Relaxed surfaces of FeGa4Si3Ni24 (Pm-3m)

Miller indices refer to the conventional cell with roughly a = 7.0 Å. A slab's termination, or an adsorbate's site, needn't be the most stable one. Unless it was free, the lattice is the bulk crystal's, which may come from another functional.

A (111) slab (3 Fe, 12 Ga, 72 Ni and 9 Si atoms, net moment 37.4 μB), relaxed in r2SCAN with the first 32 atoms held:
96
Lattice="9.9225 0 0 4.9613 8.5931 0 0 0 24.2874" pbc="T T F"
Ga 2.481 1.432 11.136
Ga 7.442 1.432 11.136
Ni 9.923 1.443 11.121
Ni 8.685 3.586 11.136
Ni 11.16 3.586 11.136
Ga 4.961 5.729 11.136
Ni 7.448 5.729 11.136
Ga 9.923 5.729 11.136
Ni 12.397 5.729 11.136
Ni 6.211 7.872 11.121
Ni 8.685 7.872 11.136
Ni 11.16 7.872 11.136
Ni 13.634 7.872 11.121
Ni 4.961 1.421 11.152
Ni 3.711 3.586 11.152
Ni 6.211 3.586 11.152
Fe 0 0 13.162
Ni 2.5 0 13.162
Si 4.961 0 13.162
Ni 7.423 0 13.162
Ni 3.724 2.15 13.167
Ni 6.199 2.15 13.167
Ni 1.25 2.165 13.162
Ni 8.673 2.165 13.162
Si 2.481 4.297 13.162
Ni 4.961 4.293 13.167
Si 7.442 4.297 13.162
Ni 9.923 4.3 13.157
Ni 3.711 6.428 13.162
Ni 6.211 6.428 13.162
Ni 8.685 6.443 13.157
Ni 11.16 6.443 13.157
Ga 0 0 6.919
Ga 4.961 0.003 6.933
Ga 2.483 4.295 6.933
Ga 7.439 4.295 6.933
Ni 3.716 2.145 7.142
Ni 6.207 2.145 7.142
Ni 4.961 4.303 7.142
Ni 8.7 2.155 7.17
Ni 11.145 2.155 7.17
Ni 9.923 4.281 7.18
Ni 6.217 6.457 7.17
Ni 8.668 6.453 7.18
Ni 11.177 6.453 7.18
Ni 13.628 6.457 7.17
Ni 7.439 8.574 7.17
Ni 12.406 8.574 7.17
Ni 1.226 0.708 9.107
Ni 3.724 0.697 9.112
Ni 6.198 0.697 9.112
Ni 8.697 0.708 9.107
Ni 2.466 2.877 9.112
Fe 4.961 2.864 9.123
Ni 7.457 2.877 9.112
Si 9.923 2.871 9.136
Ni 3.703 5.019 9.112
Ni 6.22 5.019 9.112
Ni 8.675 5.009 9.116
Ni 11.17 5.009 9.116
Ni 4.961 7.178 9.107
Si 7.447 7.158 9.136
Ni 9.923 7.169 9.116
Si 12.398 7.158 9.136
Ni 1.248 0.721 15.201
Ni 3.732 0.722 15.172
Ni 6.191 0.722 15.172
Ni 8.674 0.721 15.201
Ni 2.491 2.871 15.172
Ga 4.961 2.864 15.186
Ni 7.432 2.871 15.172
Ga 9.923 2.859 15.186
Ni 3.72 5.001 15.172
Ni 6.202 5.001 15.172
Ni 8.678 5.01 15.197
Ni 11.167 5.01 15.197
Ni 4.961 7.152 15.201
Ga 7.437 7.164 15.186
Ni 9.923 7.166 15.197
Ga 12.408 7.164 15.186
Si 2.488 1.437 17.148
Si 7.434 1.437 17.148
Si 4.961 5.72 17.148
Ni 4.961 1.433 17.19
Ni 9.923 1.421 17.211
Ni 3.721 3.58 17.19
Ni 6.201 3.58 17.19
Ni 8.664 3.553 17.189
Ni 11.181 3.553 17.189
Ni 7.409 5.726 17.189
Fe 9.923 5.729 17.197
Ni 12.436 5.726 17.189
Ni 6.192 7.883 17.211
Ni 8.668 7.907 17.189
Ni 11.177 7.907 17.189
Ni 13.654 7.883 17.211

A (100) slab (2 Fe, 8 Ga, 48 Ni and 6 Si atoms, net moment 21.2 μB), relaxed in r2SCAN with the first 32 atoms held:
64
Lattice="7.0163 0 0 0 7.0163 0 0 0 26.4319" pbc="T T F"
Fe 0 0 10.578
Ga 3.508 0 10.578
Ni 1.768 1.768 10.578
Ni 5.249 1.768 10.578
Ga 0 3.508 10.578
Si 3.508 3.508 10.578
Ni 1.768 5.249 10.578
Ni 5.249 5.249 10.578
Ni 1.768 0 12.346
Ni 5.249 0 12.346
Ni 0 1.768 12.346
Ni 3.508 1.758 12.336
Ni 1.758 3.508 12.336
Ni 5.258 3.508 12.336
Ni 0 5.249 12.346
Ni 3.508 5.258 12.336
Ga 0 0 14.086
Si 3.508 0 14.086
Ni 1.758 1.758 14.086
Ni 5.258 1.758 14.086
Si 0 3.508 14.086
Ga 3.508 3.508 14.086
Ni 1.758 5.258 14.086
Ni 5.258 5.258 14.086
Ni 1.768 0 15.827
Ni 5.249 0 15.827
Ni 0 1.768 15.827
Ni 3.508 1.758 15.836
Ni 1.758 3.508 15.836
Ni 5.258 3.508 15.836
Ni 0 5.249 15.827
Ni 3.508 5.258 15.836
Ga 3.508 3.508 7.01
Ga 0 0 7.072
Ni 1.759 1.759 7.072
Ni 5.257 1.759 7.072
Ni 1.759 5.257 7.072
Ni 5.257 5.257 7.072
Si 3.508 0 7.287
Si 0 3.508 7.287
Ni 1.753 0 8.814
Ni 5.263 0 8.814
Ni 0 1.753 8.814
Ni 3.508 1.778 8.817
Ni 1.778 3.508 8.817
Ni 5.238 3.508 8.817
Ni 3.508 5.238 8.817
Ni 0 5.263 8.814
Fe 0 0 17.632
Ga 3.508 0 17.603
Ni 1.759 1.759 17.588
Ni 5.258 1.759 17.588
Ga 0 3.508 17.603
Si 3.508 3.508 17.574
Ni 1.759 5.258 17.588
Ni 5.258 5.258 17.588
Ni 1.755 0 19.293
Ni 5.261 0 19.293
Ni 0 1.755 19.293
Ni 3.508 1.799 19.251
Ni 1.799 3.508 19.251
Ni 5.217 3.508 19.251
Ni 3.508 5.217 19.251
Ni 0 5.261 19.293

A (110) slab (3 Fe, 12 Ga, 72 Ni and 9 Si atoms, net moment 35.6 μB), relaxed in r2SCAN with the first 32 atoms held:
96
Lattice="7.0163 0 0 0 9.9225 0 0 0 27.812" pbc="T T F"
Ni 0 4.961 12.031
Ni 3.508 4.961 12.044
Ni 0 0 12.069
Ni 3.508 0 12.056
Ga 0 2.481 12.05
Si 3.508 2.481 12.05
Ga 0 7.442 12.05
Si 3.508 7.442 12.05
Ni 1.758 1.237 13.293
Ni 5.258 1.237 13.293
Ni 1.768 3.711 13.281
Ni 5.249 3.711 13.281
Ni 1.768 6.211 13.281
Ni 5.249 6.211 13.281
Ni 1.758 8.685 13.293
Ni 5.258 8.685 13.293
Si 0 0 14.531
Ga 3.508 0 14.531
Ni 0 2.462 14.531
Ni 3.508 2.475 14.531
Fe 0 4.961 14.531
Ga 3.508 4.961 14.531
Ni 3.508 7.448 14.531
Ni 0 7.461 14.531
Ni 1.758 1.237 15.768
Ni 5.258 1.237 15.768
Ni 1.768 3.711 15.781
Ni 5.249 3.711 15.781
Ni 1.768 6.211 15.781
Ni 5.249 6.211 15.781
Ni 1.758 8.685 15.768
Ni 5.258 8.685 15.768
Ni 0 0 7.148
Ni 3.508 0 7.096
Ga 0 2.494 7.093
Ni 3.508 4.961 7.079
Ga 0 7.429 7.093
Si 3.508 2.478 7.332
Ni 0 4.961 7.278
Si 3.508 7.444 7.332
Ni 1.764 1.251 8.27
Ni 5.252 1.251 8.27
Ni 1.788 3.712 8.271
Ni 5.229 3.712 8.271
Ni 1.788 6.211 8.271
Ni 5.229 6.211 8.271
Ni 1.764 8.671 8.27
Ni 5.252 8.671 8.27
Fe 0 0 9.572
Ga 3.508 0 9.568
Ni 0 2.509 9.555
Ni 3.508 2.473 9.644
Si 0 4.961 9.588
Ga 3.508 4.961 9.566
Ni 0 7.413 9.555
Ni 3.508 7.449 9.644
Ni 1.75 1.248 10.813
Ni 5.266 1.248 10.813
Ni 1.745 3.727 10.789
Ni 5.272 3.727 10.789
Ni 1.745 6.195 10.789
Ni 5.272 6.195 10.789
Ni 1.75 8.675 10.813
Ni 5.266 8.675 10.813
Ni 0 0 16.989
Ni 3.508 0 17.018
Ga 0 2.482 17.002
Si 3.508 2.481 17.011
Ni 3.508 4.961 17.034
Ga 0 7.441 17.002
Si 3.508 7.441 17.011
Ni 0 4.961 17.055
Ni 1.806 1.243 18.235
Ni 5.21 1.243 18.235
Ni 1.799 3.724 18.247
Ni 5.217 3.724 18.247
Ni 1.799 6.198 18.247
Ni 5.217 6.198 18.247
Ni 1.806 8.68 18.235
Ni 5.21 8.68 18.235
Ni 0 2.48 19.439
Si 0 4.961 19.437
Ni 0 7.442 19.439
Fe 0 0 19.452
Ni 3.508 2.487 19.565
Ni 3.508 7.435 19.565
Ga 3.508 0 19.678
Ga 3.508 4.961 19.706
Ni 1.654 1.248 20.637
Ni 5.362 1.248 20.637
Ni 1.614 3.745 20.623
Ni 5.402 3.745 20.623
Ni 1.614 6.177 20.623
Ni 5.402 6.177 20.623
Ni 1.654 8.674 20.637
Ni 5.362 8.674 20.637
